Relaxed structures from a DFT study of one H2 molecule in amorphous TiSi2O6

They can include metastable forms, forms that only their symmetry keeps from distorting, and reference structures, such as a clean host or a free molecule. Many lattices were held, and may come from another functional. Learned potentials proposed many of the starting structures, and made any amorphous part.

A cell of the film with one added H2 (2 H, 72 O, 24 Si and 12 Ti atoms), relaxed in r2SCAN+rVV10:
110
Lattice="11.3747 0.2908 -0.1007 0.285 11.7383 -0.0142 -0.1017 -0.0138 11.7786" pbc="T T T"
O 7.717 3.11 0.015
H 2.059 1.219 0.121
O 10.315 3.743 0.104
O 2.321 9.488 0.199
O 11.259 8.75 0.257
Si 0.733 9.838 0.259
O 4.522 11.097 0.545
O 9.531 1.276 0.634
Si 9.139 2.86 0.746
O 2.566 4.94 0.652
O 10.737 6.252 0.712
O 8.672 7.959 0.662
Si 3.85 9.626 0.709
Ti 6.275 11.48 0.857
Si 10.266 7.753 1.025
O 4.331 3.173 1.595
O 6.44 7.468 1.602
O 0.392 10.666 1.596
Si 3.077 4.165 1.96
Ti 10.321 0.483 2.064
O 6.192 1.256 2.081
O 3.976 9.233 2.249
O 6.927 10.511 2.189
O 8.962 3.169 2.324
O 1.843 3.294 2.541
Ti 7.966 7.338 2.465
Si 5.433 2.601 2.646
O 10.014 7.909 2.635
O 11.323 1.764 2.754
O 8.273 5.631 2.872
O 6.477 3.765 3.005
O 3.562 5.252 3.063
O 9.305 11.595 3.149
Si 8.04 4.086 3.28
Si 1.151 2.259 3.56
Ti 7.562 11.712 3.585
Si 4.244 9.77 3.746
O 4.679 11.345 3.858
O 2.219 1.132 4.033
O 4.614 2.202 3.992
O 7.983 8.12 4.189
O 5.408 8.832 4.345
Si 3.742 0.958 4.532
O 0.453 8.503 4.544
O 2.834 9.671 4.499
O 7.233 1.478 4.644
Ti 10.167 8.094 4.602
O 0.517 3.023 4.838
O 8.427 3.774 4.823
Ti 3.538 5.643 4.835
O 7.329 10.542 4.942
Si 6.875 8.996 5.026
O 2.625 7.153 5.223
O 10.43 6.457 5.252
Si 1.894 8.595 5.255
O 2.65 4.278 5.586
O 5.173 5.675 5.596
Si 7.751 2.574 5.712
O 3.764 0.913 6.14
Si 1.312 3.553 6.147
O 9.679 8.966 6.135
O 6.744 8.481 6.547
O 6.545 3.203 6.586
O 8.807 1.873 6.742
Si 10.674 6.012 6.832
O 1.733 9.165 6.759
O 0.415 4.569 7.001
O 1.688 2.294 7.081
Ti 5.727 4.751 7.073
O 4.264 9.858 7.218
Si 2.798 1.175 7.423
O 9.305 5.575 7.54
O 11.206 7.377 7.569
Si 10.118 8.602 7.668
Si 2.714 9.968 7.752
O 2.342 11.538 7.83
O 4.212 4.249 7.946
Ti 5.715 9.054 7.914
O 6.749 5.664 8.19
Si 8.785 1.578 8.326
O 10.778 9.886 8.381
O 8.846 8.06 8.523
O 3.69 1.713 8.658
O 10.093 0.731 8.781
O 4.796 7.712 8.788
O 7.456 0.749 8.896
Ti 8.304 6.342 8.92
O 6.507 10.287 8.942
O 8.481 2.915 9.204
Si 4.041 3.212 9.171
O 2.614 9.265 9.218
Si 10.443 11.008 9.486
O 5.475 3.127 9.927
Ti 3.541 7.928 10.002
Si 7.438 11.111 10.014
O 2.878 3.73 10.148
Ti 7.043 2.354 10.249
O 9.011 10.688 10.17
O 9.298 5.671 10.305
O 2.655 6.395 10.285
O 7.003 7.253 10.321
O 0.545 4.84 10.583
O 0.219 10.655 10.721
Si 2.128 4.968 10.853
O 6.608 0.631 11.059
Si 10.499 5.189 11.248
O 6.908 10.08 11.373
O 4.566 8.555 11.51
Ti 6.755 8.219 11.682
H 1.267 1.45 11.754

A cell of the film with one added H2 (2 H, 72 O, 24 Si and 12 Ti atoms), relaxed in r2SCAN+rVV10:
110
Lattice="11.3747 0.2908 -0.1007 0.285 11.7383 -0.0142 -0.1017 -0.0138 11.7786" pbc="T T T"
O 7.713 3.119 0.024
O 10.313 3.749 0.108
O 2.326 9.49 0.203
O 11.262 8.756 0.253
Si 0.74 9.842 0.258
O 4.532 11.094 0.549
O 9.521 1.282 0.64
O 2.577 4.946 0.649
O 10.746 6.258 0.714
O 8.679 7.96 0.662
Si 3.857 9.624 0.71
Si 9.137 2.868 0.753
Ti 6.282 11.48 0.862
Si 10.273 7.759 1.025
O 4.346 3.178 1.589
O 6.447 7.475 1.604
O 0.397 10.674 1.593
Si 3.089 4.167 1.954
Ti 10.323 0.489 2.062
O 6.204 1.26 2.085
O 3.983 9.228 2.25
O 6.938 10.515 2.194
O 8.966 3.179 2.331
O 1.856 3.286 2.525
Ti 7.973 7.347 2.467
Si 5.442 2.605 2.645
O 10.021 7.918 2.634
O 11.329 1.772 2.739
O 8.275 5.642 2.879
O 6.482 3.771 3.01
O 3.569 5.249 3.062
O 9.313 11.598 3.157
Si 8.043 4.096 3.287
Si 1.157 2.261 3.551
Ti 7.569 11.721 3.589
Si 4.25 9.769 3.745
O 4.682 11.347 3.852
O 2.222 1.134 4.029
O 4.617 2.204 3.987
O 7.994 8.133 4.189
O 5.417 8.836 4.346
Si 3.745 0.959 4.525
O 0.458 8.51 4.547
O 2.842 9.671 4.501
O 7.242 1.486 4.649
Ti 10.171 8.104 4.603
O 0.525 3.034 4.824
O 8.427 3.787 4.831
Ti 3.545 5.642 4.833
O 7.332 10.553 4.947
Si 6.883 9.005 5.029
O 2.625 7.149 5.213
O 10.43 6.465 5.251
Si 1.902 8.594 5.255
H 11.074 11.577 5.364
O 2.664 4.273 5.586
O 5.177 5.684 5.6
Si 7.751 2.586 5.718
H 11.509 11.946 5.846
O 3.767 0.914 6.133
Si 1.317 3.555 6.138
O 9.688 8.977 6.137
O 6.755 8.486 6.548
O 6.539 3.209 6.586
O 8.806 1.892 6.753
Si 10.682 6.018 6.83
O 1.752 9.152 6.765
O 0.425 4.575 6.991
O 1.683 2.288 7.068
Ti 5.728 4.759 7.079
O 4.278 9.864 7.223
Si 2.799 1.176 7.414
O 9.317 5.58 7.544
O 11.216 7.383 7.565
Si 10.129 8.609 7.669
Si 2.727 9.967 7.753
O 2.346 11.536 7.823
Ti 5.728 9.055 7.918
O 4.213 4.261 7.957
O 6.759 5.667 8.19
Si 8.789 1.584 8.334
O 10.79 9.89 8.385
O 8.857 8.065 8.524
O 3.69 1.717 8.648
O 10.099 0.736 8.779
O 4.803 7.71 8.784
O 7.462 0.752 8.901
Ti 8.313 6.347 8.921
O 6.519 10.286 8.948
O 8.485 2.917 9.218
Si 4.041 3.213 9.172
O 2.626 9.269 9.222
Si 10.454 11.015 9.487
O 5.474 3.122 9.929
Ti 3.55 7.925 9.999
Si 7.448 11.114 10.018
O 2.874 3.72 10.152
O 9.022 10.694 10.174
Ti 7.045 2.358 10.258
O 9.303 5.678 10.309
O 2.663 6.391 10.275
O 7.01 7.259 10.318
O 0.549 4.842 10.586
O 0.232 10.666 10.721
Si 2.133 4.967 10.851
O 6.616 0.633 11.065
Si 10.503 5.193 11.251
O 6.919 10.082 11.378
O 4.572 8.553 11.51
Ti 6.762 8.222 11.682

A cell of the film with one added H2 (2 H, 72 O, 24 Si and 12 Ti atoms), relaxed in r2SCAN+rVV10:
110
Lattice="11.3747 0.2908 -0.1007 0.285 11.7383 -0.0142 -0.1017 -0.0138 11.7786" pbc="T T T"
O 7.718 3.109 0.022
O 10.315 3.747 0.112
O 11.228 8.77 0.22
O 2.319 9.483 0.192
Si 0.732 9.841 0.244
O 4.523 11.095 0.532
O 9.53 1.277 0.643
O 2.569 4.934 0.655
O 10.741 6.262 0.705
O 8.668 7.953 0.658
Si 3.85 9.625 0.699
Si 9.141 2.862 0.754
Ti 6.274 11.475 0.854
Si 10.266 7.763 1.016
O 4.339 3.162 1.585
O 6.439 7.467 1.599
O 0.398 10.665 1.586
Si 3.084 4.148 1.957
H 1.804 7.053 2.021
Ti 10.322 0.475 2.065
O 6.201 1.251 2.082
O 3.989 9.237 2.238
O 6.925 10.509 2.188
O 8.966 3.172 2.332
O 1.848 3.268 2.524
Ti 7.966 7.34 2.459
H 1.495 7.529 2.506
Si 5.439 2.596 2.642
O 10.016 7.925 2.627
O 11.323 1.752 2.764
O 8.273 5.635 2.871
O 6.478 3.764 3.001
O 3.568 5.226 3.067
O 9.306 11.583 3.149
Si 8.039 4.09 3.281
Si 1.154 2.251 3.561
Ti 7.563 11.711 3.583
Si 4.246 9.764 3.739
O 4.678 11.34 3.858
O 2.22 1.126 4.042
O 4.615 2.197 3.985
O 7.986 8.125 4.184
O 5.408 8.826 4.342
Si 3.746 0.954 4.532
O 2.833 9.656 4.485
O 7.237 1.479 4.64
Ti 10.158 8.101 4.6
O 0.445 8.514 4.557
O 0.527 3.031 4.831
O 8.417 3.783 4.827
Ti 3.539 5.639 4.835
O 7.323 10.543 4.941
Si 6.875 8.995 5.024
O 10.427 6.463 5.247
O 2.612 7.143 5.223
Si 1.894 8.591 5.257
O 2.665 4.27 5.592
O 5.171 5.682 5.599
Si 7.743 2.579 5.711
O 3.772 0.914 6.14
Si 1.319 3.554 6.145
O 9.672 8.969 6.136
O 6.747 8.478 6.544
O 6.531 3.202 6.581
O 8.8 1.883 6.743
Si 10.68 6.017 6.826
O 1.744 9.168 6.758
O 0.424 4.577 6.992
O 1.69 2.292 7.079
Ti 5.725 4.754 7.075
O 4.275 9.858 7.221
Si 2.804 1.177 7.421
O 9.317 5.578 7.542
O 11.212 7.385 7.56
Si 10.121 8.607 7.667
Si 2.725 9.969 7.752
O 2.352 11.539 7.831
Ti 5.724 9.048 7.916
O 4.213 4.262 7.962
O 6.758 5.663 8.183
Si 8.782 1.582 8.326
O 10.781 9.891 8.378
O 8.854 8.061 8.527
O 3.699 1.718 8.653
O 10.093 0.737 8.772
O 4.796 7.704 8.781
O 7.456 0.751 8.896
Ti 8.31 6.342 8.919
O 6.518 10.281 8.942
O 8.478 2.918 9.207
Si 4.044 3.214 9.177
O 2.619 9.262 9.216
Si 10.45 11.017 9.481
O 5.475 3.129 9.937
Ti 3.543 7.92 9.996
Si 7.445 11.112 10.013
O 2.873 3.717 10.155
O 9.02 10.696 10.171
Ti 7.044 2.356 10.255
O 9.296 5.667 10.306
O 2.658 6.387 10.288
O 7.003 7.255 10.312
O 0.545 4.838 10.586
O 0.233 10.675 10.711
Si 2.129 4.961 10.856
O 6.612 0.63 11.06
Si 10.499 5.19 11.25
O 6.916 10.078 11.373
O 4.566 8.552 11.502
Ti 6.755 8.217 11.677

A cell of the film with one added H2 (2 H, 72 O, 24 Si and 12 Ti atoms), relaxed in r2SCAN+rVV10:
110
Lattice="11.3747 0.2908 -0.1007 0.285 11.7383 -0.0142 -0.1017 -0.0138 11.7786" pbc="T T T"
O 7.709 3.112 0.014
O 10.303 3.748 0.115
O 2.325 9.487 0.201
H 5.325 5.591 0.304
O 11.257 8.76 0.251
Si 0.738 9.843 0.255
O 4.527 11.098 0.541
O 9.518 1.279 0.648
O 2.515 4.916 0.662
O 10.748 6.258 0.698
O 8.677 7.954 0.656
Si 3.857 9.626 0.705
Si 9.127 2.864 0.755
Ti 6.275 11.49 0.857
Si 10.272 7.755 1.018
O 4.304 3.158 1.598
O 6.445 7.507 1.611
O 0.398 10.676 1.59
Si 3.049 4.149 1.964
Ti 10.312 0.477 2.069
O 6.185 1.263 2.079
O 3.986 9.233 2.246
O 6.923 10.521 2.191
O 8.943 3.174 2.332
Ti 7.97 7.351 2.465
Si 5.417 2.602 2.646
O 1.825 3.27 2.552
O 10.021 7.91 2.629
O 11.306 1.749 2.781
O 8.253 5.639 2.867
O 6.455 3.773 2.999
O 3.541 5.241 3.06
O 9.299 11.582 3.154
Si 8.017 4.095 3.279
Si 1.141 2.241 3.581
Ti 7.557 11.711 3.592
Si 4.254 9.765 3.744
O 4.684 11.342 3.861
O 2.213 1.116 4.049
O 4.605 2.199 3.996
O 7.996 8.128 4.193
O 5.418 8.828 4.345
Si 3.741 0.95 4.538
O 0.463 8.502 4.539
O 2.845 9.662 4.498
O 7.229 1.483 4.644
Ti 10.177 8.094 4.599
O 8.399 3.79 4.826
Ti 3.535 5.633 4.833
O 0.514 3.009 4.859
Si 6.882 8.995 5.033
O 7.327 10.544 4.951
O 2.627 7.144 5.228
O 10.444 6.457 5.251
Si 1.903 8.59 5.255
O 2.652 4.267 5.589
O 5.171 5.667 5.594
Si 7.739 2.581 5.714
O 3.77 0.907 6.146
O 9.698 8.971 6.131
Si 1.316 3.545 6.16
O 6.533 3.199 6.596
O 6.748 8.475 6.552
O 8.804 1.885 6.739
Si 10.687 6.015 6.833
O 1.743 9.165 6.757
O 0.423 4.567 7.009
O 1.695 2.288 7.096
Ti 5.724 4.754 7.079
O 4.276 9.843 7.231
Si 2.808 1.17 7.431
O 9.317 5.583 7.541
O 11.226 7.381 7.564
Si 10.139 8.607 7.664
Si 2.724 9.958 7.758
O 2.358 11.53 7.841
Ti 5.724 9.034 7.93
O 4.207 4.261 7.958
O 6.756 5.667 8.189
Si 8.789 1.58 8.321
O 10.796 9.891 8.38
O 8.867 8.067 8.516
O 3.703 1.714 8.661
O 10.098 0.734 8.77
O 4.786 7.69 8.79
O 7.461 0.749 8.89
Ti 8.312 6.353 8.915
O 6.513 10.281 8.945
O 8.487 2.914 9.205
Si 4.042 3.215 9.176
O 2.614 9.252 9.221
Si 10.454 11.014 9.481
O 5.481 3.134 9.924
Ti 3.537 7.912 10.008
Si 7.446 11.114 10.009
Ti 7.047 2.354 10.245
O 2.879 3.723 10.161
O 9.02 10.694 10.164
O 9.284 5.669 10.308
O 2.636 6.389 10.301
O 7.021 7.306 10.286
O 0.531 4.822 10.565
O 0.229 10.667 10.719
Si 2.111 4.956 10.857
O 6.609 0.633 11.053
Si 10.491 5.185 11.243
O 6.923 10.087 11.377
H 5.412 5.204 11.463
O 4.572 8.556 11.505
Ti 6.764 8.235 11.674

A cell of the film with one added H2 (2 H, 72 O, 24 Si and 12 Ti atoms), relaxed in r2SCAN+rVV10:
110
Lattice="11.3747 0.2908 -0.1007 0.285 11.7383 -0.0142 -0.1017 -0.0138 11.7786" pbc="T T T"
O 7.759 3.051 -0.061
O 10.327 3.681 0.114
O 2.397 9.443 0.147
Si 0.809 9.82 0.223
O 11.311 8.748 0.253
O 2.433 5.138 0.613
O 8.717 7.936 0.628
O 4.585 11.058 0.626
O 9.486 1.192 0.717
Si 9.139 2.795 0.744
O 10.764 6.227 0.66
Si 3.918 9.585 0.719
Ti 6.309 11.602 0.86
Si 10.311 7.731 0.991
O 4.237 3.481 1.55
O 5.941 1.506 1.65
O 6.483 7.538 1.6
O 0.537 10.681 1.556
Si 2.955 4.395 1.933
Ti 10.43 0.437 2.082
O 8.92 3.15 2.306
O 4.007 9.167 2.255
O 7.125 10.824 2.29
Ti 8.015 7.341 2.438
Si 5.336 2.75 2.481
O 1.775 3.442 2.494
O 11.353 1.828 2.641
O 10.06 7.89 2.605
O 8.293 5.632 2.838
O 6.446 3.821 2.929
O 3.393 5.481 3.056
Si 8.006 4.092 3.238
O 9.645 11.473 3.365
Si 1.137 2.354 3.488
Si 4.269 9.77 3.732
O 4.619 2.227 3.841
O 4.625 11.359 3.792
Ti 7.89 11.572 3.787
O 2.217 1.236 3.952
O 8.026 8.121 4.168
O 5.479 8.893 4.334
Si 3.744 1.009 4.426
O 7.267 1.458 4.534
O 0.505 8.453 4.547
O 2.876 9.613 4.498
Ti 10.209 8.074 4.584
O 0.467 3.083 4.77
O 8.366 3.781 4.791
Ti 3.523 5.665 4.854
Si 6.921 8.937 5.071
O 7.449 10.469 5.131
O 10.448 6.438 5.24
Si 1.924 8.585 5.295
O 2.645 7.141 5.396
O 2.677 4.221 5.514
O 5.205 5.651 5.517
Si 7.723 2.551 5.658
O 3.783 0.987 6.041
Si 1.306 3.553 6.075
O 9.718 8.944 6.118
O 6.5 3.145 6.531
O 6.731 8.332 6.549
O 8.779 1.819 6.673
Si 10.726 6.014 6.822
O 1.745 9.246 6.754
O 1.631 2.26 6.972
O 0.484 4.59 6.971
Ti 5.76 4.753 7.01
O 4.325 9.838 7.231
Si 2.819 1.235 7.33
O 11.271 7.384 7.537
O 9.381 5.56 7.557
Si 10.168 8.593 7.653
Si 2.769 10.009 7.735
O 2.434 11.583 7.789
O 4.237 4.387 7.933
Ti 5.744 8.966 7.931
O 6.807 5.663 8.102
Si 8.785 1.531 8.265
O 10.812 9.884 8.362
O 3.671 1.865 8.543
O 8.916 8.034 8.521
O 10.11 0.716 8.738
O 7.476 0.689 8.85
O 4.756 7.685 8.808
Ti 8.336 6.324 8.906
O 6.609 10.174 8.937
O 8.468 2.881 9.116
Si 4.055 3.321 9.133
O 2.618 9.314 9.198
Si 10.485 11.004 9.468
H 4.607 11.385 9.594
O 5.495 3.149 9.864
Ti 3.497 7.968 10.008
Si 7.482 11.058 10.01
H 4.057 11.436 10.09
Ti 7.045 2.327 10.18
O 2.928 3.834 10.161
O 2.524 6.476 10.198
O 9.066 10.686 10.181
O 9.248 5.592 10.317
O 7.03 7.273 10.259
O 0.501 4.78 10.51
O 0.276 10.648 10.694
Si 2.067 5.04 10.8
O 6.6 0.601 10.984
Si 10.48 5.126 11.229
O 6.964 10.074 11.411
O 4.619 8.531 11.495
Ti 6.788 8.225 11.644

A cell of the film with one added H2 (2 H, 72 O, 24 Si and 12 Ti atoms), relaxed in r2SCAN+rVV10:
110
Lattice="11.3747 0.2908 -0.1007 0.285 11.7383 -0.0142 -0.1017 -0.0138 11.7786" pbc="T T T"
O 7.738 3.064 -0.012
O 10.301 3.71 0.186
O 2.363 9.401 0.185
O 11.259 8.779 0.332
Si 0.789 9.823 0.267
O 4.523 11.074 0.552
O 9.494 1.202 0.709
O 2.4 5.127 0.678
O 10.753 6.248 0.703
O 8.681 7.925 0.687
Si 3.886 9.596 0.727
Si 9.119 2.797 0.785
Ti 6.237 11.611 0.889
Si 10.275 7.739 1.052
O 6.448 7.507 1.649
O 0.561 10.724 1.582
O 5.866 1.5 1.714
O 4.162 3.467 1.661
Si 2.894 4.407 2.023
Ti 10.418 0.453 2.089
O 4.017 9.225 2.271
O 7.034 10.814 2.316
O 8.866 3.09 2.355
Ti 7.979 7.295 2.484
Si 5.28 2.737 2.569
O 1.692 3.491 2.602
O 11.293 1.853 2.703
O 10.016 7.875 2.666
O 8.275 5.582 2.853
O 6.403 3.804 2.998
O 3.343 5.501 3.135
Si 7.971 4.054 3.284
O 9.606 11.45 3.322
Si 1.086 2.354 3.562
Si 4.24 9.762 3.777
Ti 7.861 11.563 3.776
O 2.182 1.221 3.939
O 4.591 2.212 3.944
O 4.586 11.349 3.891
O 7.975 8.033 4.229
O 5.445 8.876 4.376
Si 3.682 1.001 4.493
O 2.838 9.556 4.514
O 7.253 1.429 4.582
Ti 10.168 8.046 4.636
O 0.466 8.421 4.602
O 8.345 3.753 4.835
O 0.438 3.007 4.894
Ti 3.472 5.651 4.94
Si 6.894 8.908 5.1
O 7.473 10.42 5.092
O 10.408 6.412 5.292
Si 1.883 8.565 5.35
O 2.597 7.121 5.501
O 2.625 4.201 5.587
O 5.153 5.635 5.602
Si 7.7 2.525 5.707
O 3.642 0.993 6.103
Si 1.267 3.535 6.183
O 9.667 8.927 6.16
H 6.299 11.825 6.506
O 6.48 3.132 6.576
O 6.698 8.376 6.605
O 8.754 1.803 6.73
O 1.696 9.264 6.792
Si 10.673 6.006 6.88
O 0.434 4.589 7.046
Ti 5.717 4.719 7.082
H 6.004 0.315 7.226
O 1.596 2.293 7.15
O 4.264 9.854 7.267
Si 2.759 1.22 7.445
O 9.32 5.56 7.604
O 11.216 7.379 7.592
Si 10.111 8.586 7.699
Si 2.716 10.003 7.794
O 2.366 11.571 7.899
O 4.192 4.309 7.99
Ti 5.698 9.014 7.973
O 6.755 5.629 8.184
Si 8.773 1.534 8.325
O 10.761 9.879 8.398
O 8.857 8.034 8.567
O 3.67 1.782 8.656
O 10.093 0.713 8.795
O 4.748 7.695 8.834
O 7.473 0.696 8.937
Ti 8.286 6.32 8.964
O 6.528 10.207 9.027
O 8.454 2.89 9.165
Si 4.027 3.265 9.213
O 2.6 9.29 9.25
Si 10.452 10.995 9.514
O 5.476 3.136 9.933
Ti 3.491 7.94 10.046
Si 7.452 11.056 10.085
Ti 7.034 2.328 10.234
O 2.9 3.786 10.239
O 2.543 6.432 10.243
O 9.036 10.671 10.232
O 6.998 7.262 10.325
O 9.232 5.604 10.363
O 0.484 4.779 10.563
O 0.253 10.63 10.727
Si 2.053 5.013 10.862
O 6.577 0.606 11.051
Si 10.462 5.142 11.279
O 4.596 8.52 11.531
O 6.94 10.072 11.477
Ti 6.756 8.22 11.704

A cell of the film (72 O, 24 Si and 12 Ti atoms), relaxed in r2SCAN+rVV10:
108
Lattice="11.3747 0.2908 -0.1007 0.285 11.7383 -0.0142 -0.1017 -0.0138 11.7786" pbc="T T T"
O 7.709 3.113 0.017
O 10.31 3.742 0.102
O 2.323 9.486 0.2
O 11.263 8.75 0.264
Si 0.736 9.837 0.261
O 9.518 1.277 0.638
O 2.574 4.942 0.641
O 4.527 11.087 0.551
Si 9.133 2.864 0.747
O 10.741 6.25 0.712
O 8.676 7.957 0.663
Si 3.853 9.617 0.709
Ti 6.277 11.477 0.86
Si 10.269 7.75 1.027
O 4.342 3.182 1.591
O 6.442 7.472 1.604
O 0.399 10.675 1.593
Si 3.083 4.169 1.95
Ti 10.321 0.487 2.061
O 6.197 1.258 2.082
O 3.977 9.219 2.248
O 6.936 10.514 2.192
O 8.961 3.177 2.325
O 1.851 3.287 2.52
Ti 7.968 7.342 2.468
Si 5.437 2.603 2.645
O 10.017 7.905 2.637
O 11.323 1.772 2.741
O 8.269 5.637 2.881
O 6.478 3.766 3.013
O 3.556 5.257 3.057
O 9.313 11.598 3.156
Si 8.041 4.09 3.286
Si 1.154 2.264 3.548
Ti 7.568 11.717 3.586
Si 4.245 9.765 3.741
O 4.675 11.343 3.844
O 2.215 1.133 4.025
O 4.611 2.2 3.986
O 7.99 8.13 4.189
O 5.413 8.834 4.344
Si 3.739 0.954 4.521
O 0.457 8.5 4.54
O 2.837 9.669 4.499
O 7.236 1.482 4.645
Ti 10.169 8.095 4.603
O 0.523 3.036 4.822
O 8.43 3.777 4.828
Ti 3.542 5.643 4.831
O 7.328 10.55 4.945
Si 6.879 9.002 5.027
O 2.629 7.151 5.223
O 10.429 6.457 5.253
Si 1.897 8.592 5.253
O 2.659 4.275 5.582
O 5.178 5.676 5.592
Si 7.752 2.577 5.715
O 3.761 0.903 6.129
Si 1.316 3.554 6.137
O 9.688 8.969 6.136
O 6.75 8.486 6.547
O 6.545 3.204 6.587
O 8.807 1.875 6.747
Si 10.678 6.011 6.832
O 1.734 9.162 6.757
O 0.423 4.57 6.994
O 1.685 2.288 7.064
Ti 5.728 4.754 7.073
O 4.266 9.856 7.216
Si 2.796 1.171 7.411
O 9.312 5.572 7.544
O 11.211 7.376 7.57
Si 10.124 8.602 7.669
Si 2.716 9.965 7.749
O 2.342 11.535 7.826
O 4.212 4.256 7.948
Ti 5.718 9.054 7.913
O 6.753 5.666 8.187
Si 8.785 1.576 8.33
O 10.783 9.884 8.385
O 8.85 8.059 8.521
O 3.692 1.714 8.641
O 10.094 0.729 8.782
O 4.801 7.708 8.783
O 7.456 0.747 8.898
Ti 8.307 6.342 8.92
O 6.507 10.285 8.946
O 8.48 2.913 9.209
Si 4.039 3.209 9.165
O 2.617 9.261 9.215
Si 10.446 11.008 9.489
O 5.471 3.122 9.925
Ti 3.545 7.921 9.996
Si 7.439 11.11 10.016
O 2.869 3.717 10.142
O 9.013 10.687 10.172
Ti 7.04 2.353 10.251
O 9.298 5.673 10.307
O 2.659 6.386 10.267
O 7.006 7.252 10.32
O 0.544 4.839 10.58
O 0.222 10.656 10.724
Si 2.129 4.963 10.843
O 6.608 0.629 11.061
Si 10.499 5.187 11.247
O 6.911 10.078 11.376
O 4.567 8.547 11.507
Ti 6.758 8.217 11.682

A cell of the film (72 O, 24 Si and 12 Ti atoms), relaxed in r2SCAN+rVV10:
108
Lattice="11.3747 0.2908 -0.1007 0.285 11.7383 -0.0142 -0.1017 -0.0138 11.7786" pbc="T T T"
O 7.769 3.031 -0.041
O 10.33 3.679 0.13
O 2.372 9.42 0.156
Si 0.788 9.813 0.24
O 11.284 8.748 0.283
O 4.542 11.079 0.526
O 8.696 7.933 0.65
O 9.514 1.187 0.735
O 2.362 5.084 0.658
O 10.744 6.224 0.666
Si 3.897 9.605 0.697
Si 9.15 2.785 0.763
Ti 6.261 11.605 0.85
Si 10.289 7.723 1.013
O 4.185 3.467 1.607
O 6.461 7.524 1.611
O 0.541 10.682 1.572
O 5.888 1.498 1.661
Si 2.9 4.374 1.991
Ti 10.423 0.418 2.114
O 4.029 9.233 2.241
O 8.919 3.138 2.323
O 7.051 10.815 2.292
Si 5.305 2.738 2.513
Ti 7.99 7.325 2.453
O 1.734 3.422 2.589
O 10.039 7.866 2.628
O 11.332 1.788 2.745
O 8.272 5.615 2.845
O 6.432 3.802 2.934
O 3.344 5.482 3.09
Si 7.991 4.075 3.247
O 9.597 11.419 3.341
Si 1.12 2.318 3.583
Si 4.26 9.768 3.746
Ti 7.847 11.549 3.781
O 4.615 2.219 3.89
O 4.628 11.352 3.864
O 2.219 1.211 4.027
O 8.001 8.093 4.188
O 5.453 8.864 4.346
Si 3.751 1.003 4.495
O 7.261 1.439 4.539
O 2.853 9.585 4.481
Ti 10.191 8.049 4.604
O 0.482 8.441 4.566
O 8.349 3.767 4.8
O 0.462 3.017 4.886
Ti 3.495 5.668 4.889
Si 6.896 8.915 5.084
O 7.42 10.448 5.13
O 10.449 6.416 5.266
Si 1.902 8.583 5.311
O 2.622 7.141 5.445
O 2.651 4.229 5.553
O 5.176 5.634 5.558
Si 7.71 2.533 5.665
O 3.806 0.999 6.111
O 9.692 8.923 6.133
Si 1.313 3.542 6.163
O 6.487 3.125 6.539
O 6.714 8.328 6.571
O 8.766 1.806 6.683
O 1.719 9.271 6.759
Si 10.711 6.003 6.854
O 0.47 4.582 7.037
Ti 5.732 4.718 7.039
O 1.697 2.293 7.098
O 4.301 9.81 7.217
Si 2.86 1.224 7.418
O 9.354 5.557 7.572
O 11.247 7.377 7.567
Si 10.139 8.581 7.671
Si 2.758 9.999 7.75
O 2.448 11.575 7.841
Ti 5.717 8.961 7.945
O 4.214 4.309 7.959
O 6.778 5.628 8.134
Si 8.766 1.524 8.275
O 10.784 9.874 8.374
O 8.884 8.026 8.536
O 3.724 1.787 8.662
O 10.088 0.707 8.753
O 4.742 7.661 8.812
O 7.453 0.689 8.86
Ti 8.305 6.312 8.923
O 6.531 10.194 8.964
O 8.457 2.878 9.123
Si 4.056 3.283 9.199
O 2.628 9.303 9.214
Si 10.454 10.993 9.481
O 5.501 3.183 9.932
Ti 3.493 7.942 10.023
Si 7.445 11.059 10.017
Ti 7.042 2.329 10.199
O 2.91 3.802 10.204
O 9.028 10.675 10.179
O 9.223 5.579 10.33
O 2.536 6.445 10.252
O 7.011 7.275 10.274
O 0.482 4.783 10.509
O 0.241 10.633 10.711
Si 2.047 5.011 10.836
O 6.579 0.604 10.994
Si 10.465 5.123 11.236
O 6.942 10.073 11.425
O 4.603 8.525 11.5
Ti 6.772 8.225 11.661
